Relaxed crystal structures

Sc2MoAl3 (R-3m), relaxed in r2SCAN:
{"group": "R-3m", "cell": {"a": 5.372, "c": 13.026}, "sites": [["Sc", "6c", 0, 0, 0.3711], ["Mo", "3a", 0, 0, 0], ["Al", "9d", 0.5, 0, 0.5]]}

Zn3Al2 (R-3m), relaxed in r2SCAN:
{"group": "R-3m", "cell": {"a": 2.852, "c": 32.15}, "sites": [["Zn", "3a", 0, 0, 0], ["Zn", "6c", 0, 0, 0.199], ["Al", "6c", 0, 0, 0.4003]]}

CaZn2Al4 (Cmmm), relaxed in r2SCAN:
{"group": "Cmmm", "cell": {"a": 4.05, "b": 15.108, "c": 4.175}, "sites": [["Ca", "2a", 0, 0, 0], ["Zn", "4j", 0, 0.4188, 0.5], ["Al", "4i", 0, 0.314, 0], ["Al", "4j", 0, 0.1853, 0.5]]}
